Relaxed structures from a DFT study of Bi on N's site at the inversion domain boundary of the type IDB* on (10-10) in GaN (P63mc)

They can include metastable forms and reference structures, such as a clean host or a free molecule. Learned potentials proposed many of the starting structures, and made any amorphous part.

A guest at one site (BiGa144N143), relaxed in r2SCAN:
288
Lattice="9.551 0 0 0 10.3685 0 0 0 33.1744" pbc="T T T"
N 3.242 3.199 0.715
N 9.492 3.199 0.715
Ga 0.013 5.163 0.847
Ga 3.17 5.163 0.847
N 3.228 8.388 0.824
N 9.506 8.388 0.824
Ga 3.231 10.316 0.815
Ga 9.503 10.317 0.815
N 6.367 3.189 0.851
Ga 6.367 5.137 0.865
N 6.367 8.379 0.852
Ga 6.367 10.34 0.854
Ga 1.592 2.404 1.352
N 1.592 0.491 1.692
N 1.592 5.946 1.693
Ga 1.592 7.874 1.712
N 4.778 0.617 1.784
N 7.956 0.617 1.784
Ga 4.766 2.572 1.783
Ga 7.969 2.572 1.783
N 4.769 5.77 1.79
N 7.966 5.77 1.79
Ga 4.784 7.725 1.776
Ga 7.95 7.725 1.776
Ga 1.592 0.043 3.633
N 4.849 3.208 3.642
N 7.885 3.208 3.642
Bi 1.592 3.293 3.599
Ga 1.592 5.715 3.631
N 1.592 8.415 3.626
N 4.812 8.391 3.603
N 7.922 8.391 3.603
Ga 4.816 10.32 3.615
Ga 7.919 10.32 3.615
Ga 4.763 5.169 3.65
Ga 7.971 5.169 3.65
N 3.25 0.489 4.613
N 9.485 0.489 4.613
N 6.367 0.614 4.579
Ga 6.367 2.565 4.578
N 6.367 5.787 4.567
N 3.253 5.952 4.605
N 9.481 5.952 4.605
Ga 6.367 7.727 4.555
Ga 3.235 7.877 4.586
Ga 9.499 7.877 4.586
Ga 3.495 2.404 4.774
Ga 9.239 2.404 4.774
N 6.367 3.208 6.438
Ga 3.196 5.17 6.403
Ga 6.367 5.157 6.418
Ga 9.538 5.17 6.403
N 6.367 8.393 6.398
Ga 6.367 10.338 6.431
N 3.255 3.218 6.529
N 9.479 3.218 6.529
N 3.186 8.398 6.456
N 9.548 8.398 6.456
Ga 3.194 10.318 6.486
Ga 9.54 10.318 6.486
N 1.592 0.615 7.312
N 4.79 0.602 7.339
N 7.944 0.602 7.339
Ga 1.592 2.596 7.307
N 1.592 5.759 7.294
N 4.783 5.782 7.311
N 7.951 5.782 7.311
Ga 1.592 7.737 7.304
Ga 4.787 7.752 7.308
Ga 7.947 7.752 7.308
Ga 4.82 2.592 7.405
Ga 7.914 2.592 7.405
Ga 1.591 5.82 9.246
N 1.591 7.802 9.248
Ga 4.781 0.636 9.286
Ga 7.952 0.636 9.286
Ga 1.591 0.664 9.261
N 1.591 2.638 9.262
N 4.792 2.614 9.326
N 7.942 2.614 9.326
Ga 4.777 5.833 9.256
Ga 7.956 5.833 9.256
N 4.778 7.815 9.254
N 7.956 7.815 9.254
N 0.006 0.014 10.146
N 3.176 0.014 10.146
Ga 0.002 3.259 10.148
Ga 3.18 3.259 10.148
N 3.184 5.201 10.139
N 9.55 5.201 10.139
Ga 0.003 8.438 10.127
Ga 3.18 8.438 10.127
Ga 6.367 8.434 10.141
N 6.367 0.005 10.168
Ga 6.367 3.264 10.193
N 6.367 5.205 10.15
Ga 0.002 0.669 11.986
Ga 3.181 0.669 11.986
Ga 6.367 0.668 12
N 0.002 2.618 11.99
N 3.18 2.618 11.99
N 6.367 2.616 12.02
Ga 0 5.855 11.979
Ga 3.183 5.855 11.979
Ga 6.367 5.856 11.989
N 0 7.803 11.973
N 3.183 7.803 11.973
N 6.367 7.801 11.984
N 1.591 0.024 12.894
N 4.771 0.024 12.896
N 7.963 0.024 12.896
Ga 1.591 3.258 12.899
Ga 4.769 3.257 12.906
Ga 7.965 3.257 12.906
N 1.591 5.211 12.888
N 4.772 5.21 12.891
N 7.961 5.21 12.891
Ga 1.591 8.44 12.887
Ga 4.772 8.441 12.89
Ga 7.961 8.441 12.89
Ga 1.591 0.667 14.728
Ga 4.773 0.667 14.731
Ga 7.961 0.667 14.731
N 1.591 2.619 14.733
N 4.772 2.618 14.738
N 7.961 2.618 14.738
Ga 1.591 5.853 14.724
Ga 4.774 5.853 14.726
Ga 7.96 5.853 14.726
N 1.591 7.804 14.724
N 4.774 7.804 14.726
N 7.96 7.804 14.726
N 0.001 0.027 15.641
N 3.182 0.027 15.641
N 6.367 0.027 15.639
Ga 0.001 3.26 15.646
Ga 3.181 3.26 15.646
Ga 6.367 3.26 15.643
N 0 5.212 15.638
N 3.182 5.212 15.638
N 6.367 5.212 15.637
Ga 0 8.444 15.639
Ga 3.182 8.444 15.639
Ga 6.367 8.444 15.638
Ga 0 0.668 17.475
Ga 3.183 0.668 17.475
Ga 6.367 0.669 17.474
N 0 2.62 17.478
N 3.182 2.62 17.478
N 6.367 2.62 17.477
Ga 0 5.853 17.472
Ga 3.183 5.853 17.472
Ga 6.367 5.853 17.472
N 0 7.805 17.473
N 3.183 7.805 17.473
N 6.367 7.805 17.473
N 1.591 0.029 18.386
N 4.775 0.029 18.386
N 7.959 0.029 18.386
Ga 1.591 3.262 18.387
Ga 4.775 3.262 18.386
Ga 7.959 3.262 18.386
N 1.591 5.214 18.385
N 4.775 5.214 18.384
N 7.959 5.214 18.384
Ga 1.591 8.446 18.385
Ga 4.775 8.446 18.384
Ga 7.959 8.446 18.384
Ga 1.591 0.669 20.221
Ga 4.775 0.669 20.221
Ga 7.959 0.669 20.221
N 1.591 2.622 20.22
N 4.775 2.622 20.22
N 7.959 2.622 20.22
Ga 1.591 5.854 20.22
Ga 4.775 5.854 20.22
Ga 7.959 5.854 20.22
N 1.591 7.806 20.22
N 4.775 7.806 20.22
N 7.959 7.806 20.22
N 0 0.031 21.132
N 3.183 0.031 21.132
N 6.367 0.031 21.132
Ga 0 3.268 21.123
Ga 3.183 3.268 21.123
Ga 6.367 3.268 21.123
N 0 5.216 21.131
N 3.183 5.216 21.131
N 6.367 5.216 21.13
Ga 0 8.452 21.125
Ga 3.183 8.452 21.125
Ga 6.367 8.452 21.125
Ga 0 0.671 22.975
Ga 3.183 0.671 22.975
Ga 6.367 0.671 22.975
N 0.001 2.614 22.959
N 3.182 2.614 22.959
N 6.367 2.615 22.959
Ga 0 5.857 22.974
Ga 3.183 5.857 22.974
Ga 6.367 5.857 22.973
N 0 7.799 22.962
N 3.183 7.799 22.962
N 6.367 7.8 22.962
N 4.775 0.042 23.849
N 7.959 0.042 23.849
Ga 1.591 3.248 23.84
Ga 4.774 3.248 23.835
Ga 7.96 3.248 23.835
N 1.591 5.228 23.85
N 4.775 5.228 23.847
N 7.959 5.228 23.847
Ga 1.591 8.43 23.844
Ga 4.774 8.43 23.842
Ga 7.959 8.43 23.842
N 1.591 0.042 23.851
N 1.592 3.181 25.781
N 4.772 3.18 25.774
N 7.962 3.18 25.774
Ga 1.592 5.161 25.793
Ga 4.774 5.161 25.79
Ga 7.96 5.161 25.79
N 1.592 8.364 25.788
N 4.774 8.364 25.785
N 7.961 8.364 25.785
Ga 1.592 10.344 25.794
Ga 4.774 10.344 25.79
Ga 7.96 10.344 25.79
Ga 6.367 2.55 26.637
N -0.001 0.608 26.674
N 3.184 0.608 26.674
N 6.367 0.607 26.667
Ga -0.001 2.551 26.652
Ga 3.184 2.551 26.652
N -0.001 5.792 26.675
N 3.184 5.792 26.675
N 6.367 5.794 26.669
Ga 0 7.735 26.664
Ga 3.183 7.735 26.664
Ga 6.367 7.735 26.658
N 3.187 3.192 28.493
N 6.367 3.195 28.468
N 9.547 3.192 28.493
Ga 3.185 5.141 28.514
Ga 6.367 5.142 28.506
Ga 9.549 5.141 28.514
N 0 8.375 28.509
N 3.184 8.375 28.509
N 6.367 8.374 28.501
Ga -0.001 10.323 28.512
Ga 3.184 10.323 28.512
Ga 6.367 10.321 28.502
N 1.592 0.599 29.418
N 4.78 0.6 29.413
N 7.954 0.6 29.413
Ga 1.592 2.553 29.395
Ga 4.79 2.554 29.386
Ga 7.944 2.554 29.386
N 1.592 5.786 29.42
N 4.779 5.787 29.42
N 7.955 5.787 29.42
Ga 1.592 7.739 29.424
Ga 4.779 7.738 29.418
Ga 7.956 7.738 29.418
N 1.592 3.192 31.227
N 4.812 3.201 31.207
N 7.922 3.201 31.207
Ga 4.786 10.325 31.249
Ga 7.949 10.325 31.249
Ga 1.592 5.147 31.258
Ga 4.784 5.15 31.259
Ga 7.951 5.15 31.259
N 1.592 8.377 31.266
N 4.783 8.375 31.255
N 7.952 8.375 31.255
Ga 1.592 10.329 31.257
Ga 3.228 2.56 32.08
Ga 9.507 2.56 32.08
N 3.194 0.606 32.156
N 6.367 0.601 32.185
N 9.541 0.606 32.156
Ga 6.367 2.558 32.18
N 3.188 5.785 32.17
N 6.367 5.785 32.197
N 9.546 5.785 32.17
Ga 3.191 7.733 32.169
Ga 6.367 7.739 32.188
Ga 9.543 7.733 32.169

A guest at one site (BiGa144N143), relaxed in r2SCAN:
288
Lattice="9.551 0 0 0 10.3685 0 0 0 33.1744" pbc="T T T"
Ga 3.497 10.178 0.648
Ga 9.239 10.178 0.648
N 3.255 3.347 0.815
N 9.481 3.347 0.815
Ga 3.236 5.274 0.832
Ga 9.5 5.274 0.832
N 3.25 8.259 0.813
N 9.486 8.259 0.813
N 6.368 8.38 0.847
Ga 6.368 10.335 0.841
N 6.368 3.184 0.853
Ga 6.368 5.127 0.862
N 4.851 0.604 1.786
N 7.884 0.604 1.786
Bi 1.592 0.686 1.832
Ga 4.764 2.563 1.774
Ga 7.971 2.563 1.774
Ga 1.592 3.108 1.792
N 1.592 5.81 1.799
N 4.812 5.787 1.82
N 7.923 5.787 1.82
Ga 4.816 7.714 1.809
Ga 7.92 7.714 1.809
Ga 1.592 7.807 1.794
N 4.769 3.167 3.634
N 7.966 3.167 3.634
Ga 4.784 5.123 3.65
Ga 7.951 5.123 3.65
N 4.778 8.383 3.638
N 7.957 8.383 3.638
Ga 4.766 10.339 3.645
Ga 7.969 10.339 3.645
N 1.592 3.342 3.731
Ga 1.592 5.271 3.714
N 1.592 8.259 3.733
Ga 1.592 10.174 4.082
N 6.368 0.586 4.575
Ga 6.368 2.53 4.553
Ga 0.014 2.556 4.572
Ga 3.171 2.556 4.572
N 3.229 5.784 4.601
N 6.368 5.775 4.573
N 9.507 5.784 4.601
Ga 3.232 7.709 4.601
Ga 6.368 7.732 4.56
Ga 9.504 7.709 4.601
N 3.244 0.596 4.715
N 9.491 0.596 4.715
N 3.189 3.192 6.427
N 6.368 3.191 6.4
N 9.547 3.192 6.427
Ga 3.192 5.131 6.442
Ga 6.368 5.136 6.422
Ga 9.544 5.131 6.442
N 3.194 8.382 6.436
N 6.368 8.377 6.404
N 9.541 8.382 6.436
Ga 6.368 10.324 6.427
Ga 3.227 10.326 6.534
Ga 9.508 10.326 6.534
N 1.592 0.578 7.348
Ga 1.592 2.564 7.309
Ga 4.784 2.565 7.309
Ga 7.951 2.565 7.309
N 1.592 5.769 7.306
N 4.783 5.765 7.318
N 7.952 5.765 7.318
Ga 1.592 7.747 7.302
Ga 4.787 7.743 7.31
Ga 7.948 7.743 7.31
N 4.814 0.586 7.367
N 7.921 0.586 7.367
N 1.592 7.824 9.247
Ga 1.592 0.667 9.285
Ga 4.79 0.669 9.294
Ga 7.945 0.669 9.294
N 1.592 2.645 9.256
N 4.778 2.648 9.258
N 7.957 2.648 9.258
Ga 1.592 5.843 9.255
Ga 4.778 5.839 9.262
Ga 7.957 5.839 9.262
N 4.78 7.822 9.252
N 7.955 7.822 9.252
Ga 0 3.273 10.131
Ga 3.184 3.273 10.131
Ga 6.367 3.274 10.138
N 0.001 5.215 10.141
N 3.183 5.215 10.141
N 6.367 5.215 10.15
Ga 3.185 8.453 10.126
Ga 6.367 8.452 10.136
Ga 9.55 8.453 10.126
N 3.187 0.029 10.154
N 6.367 0.025 10.178
N 9.547 0.029 10.154
Ga -0.001 0.682 11.99
Ga 3.184 0.682 11.99
Ga 6.367 0.683 12.003
N 0 2.631 11.975
N 3.184 2.631 11.975
N 6.367 2.631 11.981
Ga 0 5.867 11.979
Ga 3.183 5.867 11.979
Ga 6.367 5.867 11.985
N 0 7.815 11.971
N 3.184 7.815 11.971
N 6.367 7.814 11.979
N 1.592 0.037 12.892
N 4.773 0.036 12.898
N 7.962 0.036 12.898
Ga 1.592 3.269 12.886
Ga 4.774 3.269 12.889
Ga 7.96 3.269 12.889
N 1.592 5.222 12.885
N 4.774 5.222 12.887
N 7.961 5.222 12.887
Ga 1.592 8.452 12.884
Ga 4.774 8.452 12.887
Ga 7.96 8.452 12.887
Ga 1.592 0.677 14.725
Ga 4.774 0.678 14.729
Ga 7.96 0.678 14.729
N 1.592 2.629 14.722
N 4.775 2.629 14.724
N 7.96 2.629 14.724
Ga 1.592 5.862 14.721
Ga 4.775 5.861 14.723
Ga 7.96 5.861 14.723
N 1.592 7.813 14.72
N 4.775 7.812 14.723
N 7.96 7.812 14.723
N 0.001 0.035 15.637
N 3.182 0.035 15.637
N 6.367 0.036 15.637
Ga 0.001 3.269 15.636
Ga 3.183 3.269 15.636
Ga 6.367 3.269 15.636
N 0.001 5.22 15.634
N 3.183 5.22 15.634
N 6.367 5.22 15.633
Ga 0.001 8.452 15.634
Ga 3.183 8.452 15.634
Ga 6.367 8.452 15.634
Ga 0 0.675 17.47
Ga 3.183 0.675 17.47
Ga 6.367 0.675 17.47
N 0 2.627 17.469
N 3.184 2.627 17.469
N 6.367 2.627 17.47
Ga 0 5.859 17.468
Ga 3.184 5.859 17.468
Ga 6.367 5.859 17.468
N 0 7.811 17.468
N 3.184 7.811 17.468
N 6.367 7.811 17.468
N 1.592 0.034 18.379
N 4.775 0.034 18.38
N 7.959 0.034 18.38
Ga 1.592 3.268 18.381
Ga 4.775 3.268 18.381
Ga 7.959 3.268 18.381
N 1.592 5.219 18.38
N 4.775 5.219 18.38
N 7.959 5.219 18.38
Ga 1.592 8.452 18.379
Ga 4.775 8.452 18.379
Ga 7.959 8.452 18.379
Ga 1.592 0.673 20.214
Ga 4.775 0.673 20.215
Ga 7.959 0.673 20.215
N 1.592 2.626 20.215
N 4.776 2.626 20.216
N 7.959 2.626 20.216
Ga 1.592 5.857 20.216
Ga 4.775 5.857 20.216
Ga 7.959 5.857 20.216
N 1.592 7.809 20.213
N 4.775 7.809 20.214
N 7.959 7.809 20.214
N 0.001 0.034 21.122
N 3.183 0.034 21.122
N 6.367 0.034 21.123
Ga 0 3.27 21.12
Ga 3.183 3.27 21.12
Ga 6.367 3.27 21.121
N 0 5.218 21.127
N 3.183 5.218 21.127
N 6.367 5.218 21.127
Ga 0.001 8.454 21.118
Ga 3.183 8.454 21.118
Ga 6.367 8.454 21.118
Ga 0.002 0.673 22.964
Ga 3.182 0.673 22.964
Ga 6.368 0.673 22.966
N 0.001 2.616 22.957
N 3.183 2.616 22.957
N 6.368 2.616 22.959
Ga 0.001 5.856 22.97
Ga 3.183 5.856 22.97
Ga 6.368 5.856 22.97
N 0.002 7.798 22.953
N 3.182 7.798 22.953
N 6.368 7.798 22.954
N 1.592 0.041 23.839
N 4.773 0.04 23.833
N 7.962 0.04 23.833
Ga 1.592 3.247 23.841
Ga 4.774 3.247 23.839
Ga 7.961 3.247 23.839
N 1.592 5.228 23.848
N 4.775 5.227 23.845
N 7.96 5.227 23.845
Ga 1.592 8.43 23.835
Ga 4.774 8.429 23.832
Ga 7.961 8.429 23.832
N 1.592 3.183 25.784
N 4.772 3.183 25.782
N 7.963 3.183 25.782
Ga 1.592 5.162 25.792
Ga 4.773 5.161 25.788
Ga 7.962 5.161 25.788
N 1.592 8.365 25.779
N 4.773 8.366 25.774
N 7.963 8.366 25.774
Ga 1.592 10.347 25.779
Ga 4.769 10.348 25.771
Ga 7.966 10.348 25.771
N 6.368 0.613 26.627
Ga 6.368 2.555 26.65
Ga 6.368 7.733 26.641
N 0.003 0.609 26.66
N 3.182 0.609 26.66
Ga 0.002 2.553 26.661
Ga 3.182 2.553 26.661
N 0 5.793 26.675
N 3.184 5.793 26.675
N 6.368 5.792 26.664
Ga 0.001 7.736 26.655
Ga 3.184 7.736 26.655
Ga 6.368 10.32 28.448
N 0.004 3.19 28.508
N 3.181 3.19 28.508
N 6.368 3.195 28.493
Ga 0.001 5.139 28.513
Ga 3.183 5.139 28.513
Ga 6.368 5.139 28.501
N 0 8.374 28.5
N 3.185 8.374 28.5
N 6.368 8.372 28.482
Ga 0.004 10.324 28.496
Ga 3.18 10.324 28.496
N 1.592 0.597 29.41
N 4.794 0.606 29.354
N 7.941 0.606 29.354
Ga 1.592 2.548 29.427
Ga 4.78 2.557 29.41
Ga 7.956 2.557 29.41
N 1.592 5.782 29.423
N 4.781 5.78 29.416
N 7.955 5.78 29.416
Ga 1.592 7.739 29.414
Ga 4.783 7.731 29.401
Ga 7.953 7.731 29.401
N 4.792 8.376 31.236
N 7.944 8.376 31.236
Ga 4.82 10.329 31.166
Ga 7.916 10.329 31.166
N 1.592 3.173 31.275
N 4.784 3.189 31.251
N 7.952 3.189 31.251
Ga 1.592 5.125 31.257
Ga 4.787 5.135 31.254
Ga 7.949 5.135 31.254
N 1.592 8.386 31.255
Ga 1.592 10.339 31.258
N 3.256 0.602 32.07
N 9.479 0.602 32.07
N 3.187 5.789 32.141
N 9.548 5.789 32.141
Ga 3.193 7.716 32.126
Ga 9.543 7.716 32.126
N 6.368 0.594 32.159
Ga 3.197 2.567 32.199
Ga 6.368 2.553 32.183
Ga 9.539 2.567 32.199
N 6.368 5.78 32.195
Ga 6.368 7.732 32.181

A guest at one site (BiGa144N143), relaxed in r2SCAN:
288
Lattice="9.551 0 0 0 10.3685 0 0 0 33.1744" pbc="T T T"
Bi 0 3.285 0.838
N 3.22 8.384 0.847
N 6.331 8.384 0.847
Ga 0 0.035 0.872
N 3.259 3.202 0.882
N 6.292 3.202 0.882
Ga 3.172 5.161 0.893
Ga 6.379 5.161 0.893
Ga 0 5.707 0.875
N 0 8.407 0.869
Ga 3.223 10.312 0.856
Ga 6.327 10.312 0.856
N 4.775 0.608 1.82
Ga 4.775 2.562 1.826
N 4.775 5.781 1.814
Ga 4.775 7.723 1.805
Ga 1.643 7.871 1.835
Ga 7.907 7.871 1.835
N 1.658 0.486 1.854
N 7.893 0.486 1.854
N 1.663 5.944 1.851
N 7.888 5.944 1.851
Ga 1.904 2.405 2.019
Ga 7.646 2.405 2.019
Ga 1.605 5.164 3.643
Ga 7.946 5.164 3.644
N 4.775 8.377 3.646
N 4.775 3.191 3.684
Ga 4.775 5.15 3.66
N 1.595 8.386 3.701
N 7.956 8.386 3.701
Ga 1.601 10.314 3.718
Ga 4.775 10.33 3.663
Ga 7.95 10.314 3.718
N 1.664 3.199 3.773
N 7.887 3.199 3.773
N 0 0.614 4.587
N 3.199 0.603 4.607
N 6.351 0.603 4.607
Ga 0 2.563 4.577
N 0 5.769 4.566
N 3.191 5.785 4.589
N 6.36 5.785 4.589
Ga 0 7.718 4.578
Ga 3.194 7.728 4.581
Ga 6.356 7.728 4.581
Ga 3.227 2.553 4.671
Ga 6.323 2.553 4.671
N 0 3.201 6.428
Ga 0 5.143 6.42
Ga 3.187 5.153 6.436
Ga 6.364 5.153 6.436
N 0 8.387 6.414
N 3.188 8.385 6.421
N 6.363 8.385 6.421
Ga 0 10.334 6.435
Ga 3.191 10.326 6.45
Ga 6.36 10.326 6.45
N 3.201 3.212 6.486
N 6.35 3.212 6.486
N 1.592 0.591 7.314
N 4.775 0.59 7.335
N 7.958 0.591 7.314
Ga 1.587 2.574 7.318
Ga 7.963 2.574 7.318
N 1.588 5.777 7.303
N 4.775 5.783 7.315
N 7.963 5.777 7.303
Ga 1.591 7.756 7.299
Ga 4.775 7.756 7.311
Ga 7.96 7.756 7.299
Ga 4.775 2.574 7.368
Ga 1.59 5.837 9.248
Ga 7.96 5.837 9.248
N 1.591 7.818 9.243
N 7.959 7.818 9.243
Ga 4.775 0.643 9.277
Ga 1.591 0.652 9.259
Ga 7.96 0.652 9.259
N 1.59 2.631 9.26
N 4.775 2.622 9.295
N 7.961 2.631 9.26
Ga 4.775 5.838 9.257
N 4.775 7.82 9.253
N 0 0.02 10.139
N 3.178 0.017 10.146
N 6.372 0.017 10.146
Ga 0 3.263 10.132
Ga 3.178 3.263 10.14
Ga 6.373 3.263 10.14
N 0 5.206 10.134
N 3.181 5.206 10.136
N 6.37 5.206 10.136
Ga 0 8.446 10.122
Ga 3.181 8.444 10.127
Ga 6.37 8.444 10.127
Ga 0 0.675 11.977
Ga 3.181 0.675 11.981
Ga 6.369 0.675 11.981
N 0 2.623 11.974
N 3.18 2.623 11.98
N 6.37 2.623 11.98
Ga 0 5.86 11.972
Ga 3.182 5.859 11.974
Ga 6.368 5.859 11.974
N 0 7.808 11.966
N 3.182 7.807 11.97
N 6.368 7.807 11.97
N 1.59 0.029 12.884
N 4.775 0.03 12.882
N 7.961 0.029 12.884
Ga 1.59 3.262 12.886
Ga 4.775 3.261 12.884
Ga 7.961 3.262 12.886
N 1.591 5.215 12.88
N 4.775 5.215 12.879
N 7.96 5.215 12.88
Ga 1.591 8.446 12.88
Ga 4.775 8.446 12.879
Ga 7.96 8.446 12.88
Ga 1.591 0.672 14.718
Ga 4.775 0.672 14.717
Ga 7.96 0.672 14.718
N 1.591 2.623 14.72
N 4.775 2.623 14.719
N 7.96 2.623 14.72
Ga 1.591 5.857 14.715
Ga 4.775 5.857 14.714
Ga 7.959 5.857 14.715
N 1.591 7.808 14.716
N 4.775 7.808 14.715
N 7.959 7.808 14.716
N 0 0.031 15.629
N 3.183 0.031 15.628
N 6.367 0.031 15.628
Ga 0 3.264 15.63
Ga 3.183 3.264 15.629
Ga 6.367 3.264 15.629
N 0 5.216 15.627
N 3.183 5.216 15.626
N 6.367 5.216 15.626
Ga 0 8.448 15.628
Ga 3.183 8.448 15.627
Ga 6.367 8.448 15.627
Ga 0 0.672 17.462
Ga 3.183 0.672 17.462
Ga 6.367 0.672 17.462
N 0 2.624 17.462
N 3.183 2.624 17.462
N 6.367 2.624 17.462
Ga 0 5.857 17.461
Ga 3.183 5.857 17.46
Ga 6.367 5.857 17.46
N 0 7.809 17.462
N 3.183 7.809 17.462
N 6.367 7.809 17.462
N 1.592 0.033 18.374
N 4.775 0.033 18.374
N 7.959 0.033 18.374
Ga 1.591 3.266 18.372
Ga 4.775 3.266 18.371
Ga 7.959 3.266 18.372
N 1.591 5.217 18.372
N 4.775 5.217 18.372
N 7.959 5.217 18.372
Ga 1.591 8.45 18.373
Ga 4.775 8.45 18.373
Ga 7.959 8.45 18.373
Ga 1.591 0.672 20.21
Ga 4.775 0.672 20.209
Ga 7.96 0.672 20.21
N 1.59 2.625 20.205
N 4.775 2.625 20.205
N 7.96 2.625 20.205
Ga 1.591 5.857 20.208
Ga 4.775 5.857 20.208
Ga 7.96 5.857 20.208
N 1.591 7.81 20.208
N 4.775 7.81 20.209
N 7.96 7.81 20.208
N 0 0.034 21.122
N 3.183 0.034 21.119
N 6.368 0.034 21.119
Ga 0 3.27 21.111
Ga 3.182 3.271 21.106
Ga 6.369 3.271 21.106
N 0 5.219 21.121
N 3.183 5.219 21.118
N 6.368 5.219 21.118
Ga 0 8.455 21.115
Ga 3.183 8.455 21.113
Ga 6.368 8.455 21.113
N 0 2.617 22.947
N 3.181 2.616 22.94
N 6.37 2.616 22.94
N 3.181 7.803 22.95
N 6.369 7.803 22.95
Ga 0 0.673 22.966
Ga 3.183 0.673 22.963
Ga 6.368 0.673 22.963
Ga 0 5.859 22.965
Ga 3.182 5.861 22.96
Ga 6.369 5.861 22.96
N 0 7.802 22.952
N 1.592 0.044 23.842
N 4.775 0.043 23.835
N 7.959 0.044 23.842
Ga 1.592 3.251 23.823
Ga 4.775 3.254 23.808
Ga 7.958 3.251 23.823
N 1.592 5.231 23.839
N 4.775 5.234 23.831
N 7.958 5.231 23.839
Ga 1.591 8.432 23.835
Ga 4.775 8.43 23.828
Ga 7.959 8.432 23.835
N 4.775 3.179 25.738
N 1.595 3.178 25.763
N 7.956 3.178 25.763
Ga 1.593 5.16 25.784
Ga 4.775 5.159 25.775
Ga 7.957 5.16 25.784
N 1.592 8.363 25.78
N 4.775 8.362 25.771
N 7.959 8.363 25.78
Ga 1.592 10.342 25.785
Ga 4.775 10.339 25.776
Ga 7.958 10.342 25.785
Ga 0 2.548 26.628
Ga 3.198 2.548 26.619
Ga 6.353 2.548 26.619
N 0 0.605 26.666
N 3.188 0.605 26.661
N 6.362 0.605 26.661
N 0 5.791 26.666
N 3.187 5.791 26.665
N 6.363 5.791 26.665
Ga 0 7.734 26.658
Ga 3.187 7.733 26.652
Ga 6.364 7.733 26.652
N 3.221 3.196 28.447
N 6.33 3.196 28.447
N 0 3.187 28.468
Ga 0 5.139 28.506
Ga 3.192 5.142 28.507
Ga 6.359 5.142 28.507
N 0 8.372 28.508
N 3.191 8.37 28.497
N 6.36 8.37 28.497
Ga 0 10.32 28.507
Ga 3.194 10.317 28.499
Ga 6.357 10.317 28.499
Ga 1.636 2.557 29.319
Ga 7.915 2.557 29.319
N 1.602 0.601 29.398
N 4.775 0.597 29.428
N 7.949 0.601 29.398
Ga 4.775 2.555 29.42
N 1.596 5.781 29.413
N 4.775 5.781 29.439
N 7.954 5.781 29.413
Ga 1.6 7.729 29.409
Ga 4.775 7.735 29.429
Ga 7.951 7.729 29.409
N 1.651 3.194 31.13
N 7.899 3.194 31.13
N 1.637 8.383 31.241
N 7.914 8.383 31.241
Ga 1.64 10.31 31.232
Ga 7.911 10.31 31.232
N 4.775 3.184 31.266
Ga 4.775 5.131 31.283
Ga 1.578 5.157 31.265
Ga 7.972 5.157 31.265
N 4.775 8.373 31.27
Ga 4.775 10.334 31.272
Ga 0 2.4 31.765
N 0 0.486 32.108
N 0 5.941 32.111
Ga 0 7.869 32.13
N 3.186 0.611 32.201
N 6.365 0.611 32.201
Ga 3.174 2.567 32.199
Ga 6.376 2.567 32.199
N 3.177 5.764 32.208
N 6.374 5.764 32.208
Ga 3.192 7.72 32.194
Ga 6.359 7.72 32.194
